Relaxed structures: amorphous B61Si26Li13 oxide

A learned potential made each cell by melting and quenching, and DFT then relaxed it at 0 K.

A cell of the glass, with its volume free (B25Li5O62Si11), relaxed in r2SCAN+rVV10:
103
Lattice="11.0251 0 0 0 11.0251 0 0 0 11.0251" pbc="T T T"
Si 0.75 1.121 0.079
O 10.532 2.148 0.204
B 8.002 2.737 0.467
O 0.726 4.301 0.543
O 2.727 8.719 0.579
B 3.722 9.64 0.59
O 8.827 3.806 0.653
O 6.023 4.661 0.761
Li 9.242 6.657 0.964
Si 10.404 3.585 1.169
O 5.707 0.78 1.406
O 7.869 1.835 1.491
O 1.129 0.797 1.669
O 7.167 6.481 1.701
B 6.737 5.207 1.803
O 3.927 10.251 1.804
B 6.992 0.875 1.869
O 10.161 5.188 2.104
B 4.741 0.22 2.211
O 8.854 7.927 2.391
O 10.564 2.739 2.623
B 7.675 7.419 2.621
O 9.855 0.074 2.737
Si 0.038 1.183 2.803
O 7.403 10.995 2.806
O 7.013 4.483 2.936
B 10.677 5.621 3.249
Li 9.99 9.102 3.206
O 4.975 3.254 3.324
O 0.214 6.89 3.422
B 8.649 0.177 3.534
O 4.635 0.625 3.534
B 6.189 3.766 3.742
O 6.808 7.824 3.658
Li 9.28 3.386 4.007
Li 6.669 9.711 4.096
O 8.62 1.465 4.245
Si 4.253 2.059 4.191
O 2.647 2.215 4.179
O 0.596 1.066 4.343
O 10.594 4.823 4.412
O 8.65 10.055 4.508
B 0.37 7.36 4.698
B 6.245 7.422 4.848
B 1.768 1.459 4.931
O 0.205 8.695 4.944
O 6.606 3.561 5.028
O 6.143 6.163 5.281
B 8.714 1.537 5.591
B 0.127 5.203 5.626
O 5.778 8.534 5.577
O 4.799 2.217 5.722
O 0.531 6.514 5.767
B 8.941 10.245 5.825
B 5.525 3.391 5.897
O 8.96 2.774 6.119
O 2.052 1.026 6.178
B 10.901 9.078 6.263
O 8.699 0.435 6.409
O 0.249 4.321 6.617
B 5.74 5.769 6.643
O 3.321 8.816 6.567
O 9.579 9.289 6.56
O 5.096 4.41 6.662
Si 4.821 8.299 6.913
O 4.798 6.725 7.203
O 0.784 9.307 7.205
B 2.603 1.077 7.442
B 8.549 2.998 7.421
O 6.942 5.723 7.512
Si 2.312 9.377 7.706
O 7.396 2.363 7.814
O 2.937 2.219 8.097
O 5.382 9.228 8.113
O 2.729 10.889 8.084
Si 10.904 3.992 8.169
O 9.288 3.754 8.254
Li 4.042 3.926 8.374
O 0.661 2.681 8.626
B 6.697 5.447 8.777
O 2.415 8.423 8.997
O 5.818 0.665 9.053
O 0.249 5.236 9.146
Si 7.2 1.502 9.179
B 2.024 2.603 9.205
O 5.561 4.74 9.345
Si 5.621 10.116 9.441
O 8.403 0.424 9.459
O 2.507 3.964 9.612
O 7.373 5.718 9.977
B 8.264 10.179 9.975
O 7.02 9.615 10.112
O 2.025 1.683 10.317
Si 1.416 4.962 10.276
O 7.247 2.595 10.362
Si 1.882 7.965 10.45
O 9.312 9.418 10.379
B 6.286 4.998 10.511
B 10.668 9.542 10.481
O 4.455 9.909 10.508
O 0.317 10.713 10.452
O 0.304 8.337 10.625
O 2.082 6.385 10.651

A cell of the glass, with its volume free (B25Li5O60Si10), relaxed in r2SCAN+rVV10:
100
Lattice="10.818 0 0 0 10.818 0 0 0 10.818" pbc="T T T"
O 4.623 3.518 0.014
B 0.12 5.656 0.047
Si 1.554 10.438 0.112
B 5.467 2.532 0.419
O 4.09 5.716 0.777
O 10.327 2.617 0.945
O 7.975 2.951 0.944
O 0.872 9.265 0.949
B 4.053 4.372 0.972
O 2.364 0.672 1.078
O 8.743 7.258 1.13
O 0.136 6.401 1.167
B 9.225 3.277 1.435
O 6.22 6.343 1.504
B 4.848 6.587 1.507
B 10.035 7.3 1.624
O 5.509 2.049 1.685
O 7.008 0.24 2.133
O 3.51 3.834 2.08
Si 7.498 7.065 2.138
O 4.353 7.66 2.15
B 3.019 0.232 2.196
O 3.608 9.831 2.218
O 9.276 4.247 2.393
B 3.284 8.497 2.356
B 0.863 8.893 2.358
B 6.478 1.473 2.453
O 10.401 8.177 2.613
O 2.036 8.102 2.704
O 7.093 8.469 2.78
O 0.863 10.181 3.135
O 3.173 1.09 3.27
Si 6.962 9.952 3.326
B 3.756 3.983 3.447
B 8.525 4.828 3.39
O 8.146 6.149 3.36
O 6.892 2.108 3.588
B 2.35 2.013 3.79
O 9.541 1.896 4.022
O 1.009 1.561 4.086
O 2.657 3.27 4.136
O 4.676 4.621 4.078
O 5.6 10.29 4.115
B 0.662 0.1 4.18
Li 9.536 7.561 4.331
O 8.182 10.17 4.404
B 10.701 2.437 4.545
Si 8.115 2.489 4.549
O 8.211 4.126 4.527
Li 1.429 4.645 4.816
O 0.011 6.379 5.006
O 0.059 3.481 5.277
B 1.121 6.949 5.448
B 5.164 9.948 5.374
O 0.235 10.635 5.433
O 2.286 6.169 5.622
Li 5.384 5.165 5.695
B 8.089 9.701 5.69
O 5.28 8.692 5.787
O 1.251 8.26 5.872
O 8.324 8.362 5.913
Li 9.914 5.028 5.956
O 7.888 2.008 6.061
O 4.695 0.167 6.158
O 4.425 6.686 6.594
Si 0.807 9.63 6.575
B 7.279 1.016 6.749
B 3.126 6.391 6.717
O 7.66 10.516 6.704
O 8.087 5.927 6.792
B 5.027 7.98 7.049
O 6.28 4.381 7.246
Si 7.814 7.48 7.241
O 2.062 10.295 7.303
B 5.021 0.624 7.398
B 7.501 4.794 7.425
O 6.205 1.333 7.555
O 10.367 9.425 7.582
O 6.323 7.749 7.693
O 0.037 5.167 7.884
O 4.106 8.676 7.947
O 2.564 6.205 7.959
O 8.411 4.093 8.27
B 10.155 8.269 8.285
O 8.897 7.775 8.431
Si 3.24 9.938 8.377
O 4.199 0.469 8.459
Li 5.952 3.055 8.515
Si 1.139 6.149 8.653
O 0.445 7.608 8.758
Si 9.885 4.288 8.878
O 10.583 2.849 9.129
O 2.536 9.8 9.82
O 8.689 1.37 10.107
O 1.297 5.55 10.148
O 0.414 0.543 10.213
Si 10.268 1.797 10.321
O 6.403 2.093 10.288
O 9.804 5.065 10.331
B 7.712 2.092 10.703

A cell of the glass, with its volume free (B24Li6O59Si10), relaxed in r2SCAN+rVV10:
99
Lattice="10.7219 0 0 0 10.7219 0 0 0 10.7219" pbc="T T T"
O 0.722 5.158 0.018
O 1.833 3.084 0.184
Si 1.975 6.196 0.386
O 8.628 6.314 0.532
B 1.799 1.894 0.836
O 8.108 0.598 0.898
O 0.69 1.089 0.938
O 5.664 4.544 0.862
O 4.944 10.539 1.046
O 2.905 1.495 1.511
B 8.306 6.129 1.72
B 4.72 4.624 1.857
O 2.344 6.431 1.899
B 3.896 2.23 2.103
O 3.893 3.572 2.148
B 0.142 0.964 2.182
B 4.811 0.12 2.375
Si 8.452 0.138 2.407
O 10.052 10.633 2.51
O 4.621 5.755 2.602
O 7.546 9.558 2.707
O 4.799 1.463 2.806
O 7.988 5.97 2.934
B 3.349 6.428 2.992
O 0.373 1.974 3.072
O 8.015 1.365 3.336
O 0.63 4.634 3.28
O 3.696 7.791 3.341
O 4.699 9.923 3.342
B 4.785 8.547 3.435
Li 6.232 6.164 3.655
O 6.06 8.051 3.744
B 7.259 8.745 3.773
Si 0.212 3.251 4.02
B 1.295 5.644 3.981
O 2.652 5.743 4.112
O 9.333 3.38 4.441
Si 8.083 2.314 4.617
Li 8.685 5.315 4.58
O 6.653 3.063 4.689
O 0.432 6.491 4.652
O 8.172 8.662 4.765
Li 4.764 2.058 4.94
O 1.252 3.126 5.226
B 6.025 4.14 5.386
O 6.769 5.308 5.384
B 0.6 7.552 5.521
B 8.941 7.843 5.55
O 4.792 3.958 5.805
O 10.224 8.291 5.808
O 8.279 1.389 5.935
Li 3.303 5.142 6.039
O 8.566 6.637 6.04
O 1.812 7.8 6.109
O 4.257 1.185 6.515
B 7.175 6.254 6.458
O 6.342 7.414 6.509
B 1.237 3.372 6.606
B 2.165 8.729 7.052
O 0.029 2.974 7.185
Li 3.877 2.977 7.189
O 2.251 3.937 7.223
O 5.929 9.839 7.186
O 7.971 3.529 7.304
O 1.468 9.887 7.279
Si 7.925 1.905 7.436
Si 5.179 0.504 7.582
O 7.196 5.671 7.808
Si 6.401 8.413 7.772
O 3.277 8.502 7.807
O 6.451 1.525 7.91
O 3.763 6.171 8.128
B 7.427 4.42 8.195
B 4.093 7.511 8.26
O 7.913 8.405 8.395
O 9.076 1.412 8.476
Si 10.529 2.15 8.54
B 1.135 10.434 8.492
O 0.983 1.058 8.674
O 5.282 7.872 8.843
O 4.446 0.355 9.076
O 4.619 4.13 9.12
B 3.867 5.284 9.178
O 10.08 7.819 9.261
B 8.901 8.591 9.292
O 7.173 3.968 9.488
O 0.9 9.626 9.557
O 10.478 3.257 9.751
B 0.568 8.333 9.757
Li 9.764 5.932 9.922
O 6.749 10.468 9.925
Si 5.768 3.669 10.219
O 8.893 9.535 10.28
Si 5.39 0.533 10.377
O 3.275 5.598 10.361
O 1.454 7.548 10.403
B 0.769 3.813 10.462
B 7.927 10.451 10.58
O 5.57 2.127 10.661

A cell of the glass, with its volume free (B25Li5O62Si11), relaxed in r2SCAN+rVV10:
103
Lattice="10.9227 0 0 0 10.9227 0 0 0 10.9227" pbc="T T T"
O 2.972 3.582 0.103
O 0.542 3.655 0.218
O 1.893 5.661 0.162
B 1.398 6.916 0.248
B 7.555 1.63 0.346
Li 3.84 5.264 0.304
O 9.807 9.195 0.627
O 8.581 2.485 0.657
B 1.739 4.245 0.701
O 3.649 1.342 0.798
O 7.538 6.343 0.77
Li 0.235 10.881 1.003
B 3.148 8.326 1.061
O 1.934 7.782 1.248
O 7.132 0.708 1.283
B 9.395 8.348 1.609
O 9.978 7.117 1.723
B 2.804 0.99 1.808
O 1.517 1.382 1.806
O 9.754 4.452 2.019
Si 9.218 2.932 2.128
O 1.757 4.263 2.146
B 7.131 6.351 2.093
O 3.843 8.902 2.086
O 3.942 5.168 2.277
O 5.824 6.578 2.404
O 8.371 8.777 2.443
B 6.576 0.81 2.517
O 10.29 1.887 2.647
Si 9.594 5.875 2.708
O 3.296 0.184 2.824
O 5.877 1.932 2.91
B 2.781 4.713 2.87
B 0.612 1.238 2.959
B 3.698 9.852 3.046
O 0.345 10.651 2.958
B 6.576 3.115 3.1
B 5.138 5.445 3.055
O 8.025 6.102 3.085
O 7.95 2.984 3.155
O 5.959 4.292 3.246
O 6.693 10.664 3.379
Si 7.881 9.619 3.729
Li 5.36 7.85 3.931
O 10.51 5.978 4.039
O 10.819 8.312 4.068
O 1.222 1.639 4.226
O 2.7 4.776 4.272
O 4.096 9.423 4.312
Si 10.711 9.904 4.269
O 4.767 5.995 4.412
O 9.143 10.319 4.45
B 0.166 7.08 4.58
O 7.194 8.629 4.852
B 3.637 5.454 4.971
Si 1.636 0.742 5.48
B 4.022 10.16 5.493
O 0.682 10.344 5.548
O 3.188 0.287 5.622
O 1.071 6.887 5.59
O 3.606 5.642 6.335
Li 5.586 5.861 6.276
Si 7.583 8.477 6.455
O 4.829 9.714 6.491
O 9.192 8.474 6.641
O 10.782 3.733 6.836
O 1.377 1.488 6.907
B 1.048 7.034 6.942
O 6.964 7.055 6.892
B 2.57 5.193 7.136
O 8.957 5.66 7.228
O 2.456 3.859 7.33
O 6.989 9.708 7.345
O 6.666 4.813 7.392
B 5.72 10.205 7.433
Si 1.12 2.964 7.478
B 7.03 3.514 7.62
O 0.407 8.037 7.577
O 8.349 3.163 7.734
B 7.597 5.956 7.653
O 1.733 6.107 7.697
B 10.04 8.468 7.717
O 6.066 2.558 7.75
Si 9.55 4.267 7.763
O 5.346 0.165 8.394
O 9.679 8.919 8.947
Li 1.17 0.635 9.023
Si 5.706 1.62 9.021
O 0.82 2.602 9.048
O 7.638 6.236 9.081
O 10.131 4.338 9.29
O 4.405 2.266 9.723
B 0.168 3.563 9.874
O 6.965 1.647 10.042
Si 10.754 8.957 10.201
O 0.761 10.244 10.189
Si 6.804 6.721 10.307
O 0.52 7.475 10.297
O 6.199 8.288 10.317
O 5.164 6.297 10.352
B 4.958 7.702 10.471
O 3.76 8.236 10.746
B 3.622 2.413 10.849

A cell of the glass, with its volume free (B25Li5O62Si11), relaxed in r2SCAN+rVV10:
103
Lattice="11.0647 0 0 0 11.0647 0 0 0 11.0647" pbc="T T T"
O 1.549 2.617 0.133
O 9.474 10.614 0.12
B 0.92 3.845 0.166
O 0.952 9.888 0.263
Si 5.089 5.91 0.376
O 6.232 4.734 0.45
O 5.648 7.402 0.519
O 7.29 10.958 0.913
Si 5.904 0.681 0.975
B 8.618 10.892 1.137
O 6.237 2.229 1.174
O 0.356 4.316 1.298
B 1.356 10.395 1.456
O 4.071 5.684 1.635
B 5.47 8.268 1.58
O 4.268 8.937 1.634
Si 6.435 3.715 1.728
O 2.658 10.66 1.763
B 3.942 10.243 1.867
O 4.919 0.116 2.136
O 7.911 3.972 2.243
O 9.136 11.041 2.412
O 8.88 6.511 2.514
O 6.463 8.362 2.492
O 10.103 8.884 2.486
B 10.246 10.227 2.498
O 0.466 10.734 2.465
B 0.14 3.917 2.603
B 4.231 4.877 2.73
O 5.266 3.994 2.822
O 0.96 3.011 3.249
O 10.167 4.41 3.281
Si 8.671 5.039 3.256
Si 9.336 7.775 3.394
B 6.862 8.814 3.733
O 3.346 4.97 3.75
O 1.545 8.455 4.227
O 8.112 8.512 4.156
Li 1.62 10.614 4.284
O 3.467 9.775 4.416
B 0.678 2.572 4.52
O 10.469 7.365 4.487
B 2.905 8.521 4.484
O 6.071 9.547 4.545
O 7.939 5.203 4.617
B 0.744 7.341 4.552
O 3.651 7.423 4.788
O 1.054 1.303 4.866
Si 2.965 5.942 4.959
O 1.367 6.195 4.962
O 4.952 0.826 5.072
Si 4.835 10.292 5.2
O 0.041 3.348 5.468
B 5.117 1.967 5.792
O 6.377 2.516 6.041
B 0.726 0.613 6.096
O 7.86 0.588 6.155
B 7.645 1.923 6.157
O 3.99 2.666 6.176
Li 8.178 5.028 6.347
O 3.46 5.27 6.325
O 1.33 10.536 6.267
O 8.669 2.818 6.392
Si 10.271 2.706 6.713
O 4.65 9.88 6.754
O 10.824 1.207 6.906
Si 3.475 3.871 7.115
O 9.196 9.889 7.059
B 8.306 10.869 7.254
O 9.376 6.112 7.49
O 10.771 8.073 7.465
B 10.614 6.739 7.573
Li 1.094 9.493 7.733
Li 6.393 3.58 7.842
O 2.037 3.66 7.828
O 0.659 5.944 7.841
B 4.727 10.646 7.88
O 5.517 0.699 7.964
O 10.513 3.563 8.065
B 9.781 9.076 8.073
O 4.534 3.986 8.34
O 7.534 4.922 8.328
O 7.768 0.134 8.474
Si 0.745 4.453 8.46
B 6.742 1.074 8.61
B 8.528 5.763 8.56
O 8.802 8.382 8.877
O 3.883 10.386 8.93
O 10.74 9.865 8.978
O 6.883 2.276 9.122
B 4.175 4.321 9.63
O 8.865 6.238 9.839
B 3.997 0.28 9.922
Li 7.476 3.844 9.922
B 9.237 7.565 9.883
O 4.376 5.616 10.021
O 2.955 1.125 10.112
O 0.84 4.574 10.068
O 3.649 3.408 10.487
B 2.733 2.375 10.58
Si 10.586 9.615 10.559
O 5.126 0.324 10.672
O 10.121 8.058 10.817

A cell of the glass, with its volume free (B24Li6O59Si10), relaxed in r2SCAN+rVV10:
99
Lattice="10.8318 0 0 0 10.8318 0 0 0 10.8318" pbc="T T T"
Si 8.279 1.093 0.04
O 6.441 9.575 0.254
O 4.806 0.471 0.406
O 2.452 0.587 0.391
O 9.844 8.395 0.482
O 1.497 9.248 0.454
O 2.01 4.509 0.636
O 9.759 1.029 0.678
O 5.437 6.12 0.845
B 3.698 1.06 0.869
O 7.076 0.953 1.068
B 6.029 10.77 1.059
Si 4.107 6.974 1.22
Si 0.224 8.95 1.396
O 3.623 2.11 1.719
B 2.149 5.149 1.826
B 10.095 0.671 1.966
O 4.471 8.299 2.031
O 3.131 6.05 2.14
O 10.628 10.275 2.21
O 5.772 10.254 2.39
O 0.65 7.855 2.52
B 5.642 8.913 2.478
O 5.102 3.681 2.681
B 4.027 2.828 2.795
O 1.273 4.823 2.823
O 9.831 1.529 2.967
O 6.614 8.126 3.06
O 6.561 5.451 3.267
B 5.53 4.626 3.579
O 3.294 2.765 3.933
Si 7.115 6.85 3.89
B 0.587 7.737 3.874
B 1.297 5.296 4.104
O 8.722 6.829 4.056
B 10.309 1.823 4.206
O 0.843 1.926 4.36
O 0.974 6.559 4.496
O 0.199 8.757 4.707
O 4.871 4.804 4.786
Si 2.033 2.826 4.93
O 1.589 4.404 5.121
O 9.402 2.037 5.188
B 9.208 6.502 5.338
O 6.536 6.933 5.42
O 9.314 5.314 5.867
B 10.351 8.673 5.898
B 5.089 4.222 5.98
O 4.333 0.168 6.06
O 5.918 3.136 6.083
O 9.532 7.621 6.18
B 5.888 7.843 6.176
O 6.267 9.159 6.158
O 2.675 2.267 6.33
B 9.61 2.633 6.438
Li 0.186 4.776 6.487
O 1.795 10.557 6.576
Si 3.008 0.756 6.787
O 6.763 0.778 6.944
O 10.784 2.947 6.936
O 10.442 9.645 6.88
Si 5.64 10.459 6.87
O 4.848 7.435 6.962
Si 6.885 2.383 7.148
O 4.425 4.714 7.098
O 8.41 2.825 7.153
B 0.654 10.476 7.365
Li 9.262 5.997 7.664
Si 4.456 6.167 7.869
O 0.219 5.408 8.259
O 3.421 0.873 8.396
O 5.138 10.058 8.384
Li 9.482 10.485 8.432
O 0.453 0.244 8.529
Li 3.893 3.07 8.525
Li 0.597 3.616 8.526
O 2.976 6.436 8.455
O 6.265 2.819 8.622
B 3.975 10.505 8.934
O 5.567 5.99 9.035
B 0.151 6.323 9.201
O 2.166 3.185 9.5
O 9.686 6.797 9.488
Li 1.554 1.394 9.569
B 7.07 3.132 9.715
B 2.505 6.873 9.669
O 3.182 9.72 9.714
O 7.994 8.299 9.826
O 8.183 10.635 9.823
O 1.171 6.911 9.916
O 8.208 2.429 9.969
B 9.207 7.831 10.241
O 4.109 4.211 10.281
B 7.477 9.499 10.269
B 2.725 3.956 10.43
Si 5.456 5.13 10.414
O 6.738 4.159 10.53
O 3.373 7.228 10.649
B 2.374 10.111 10.748
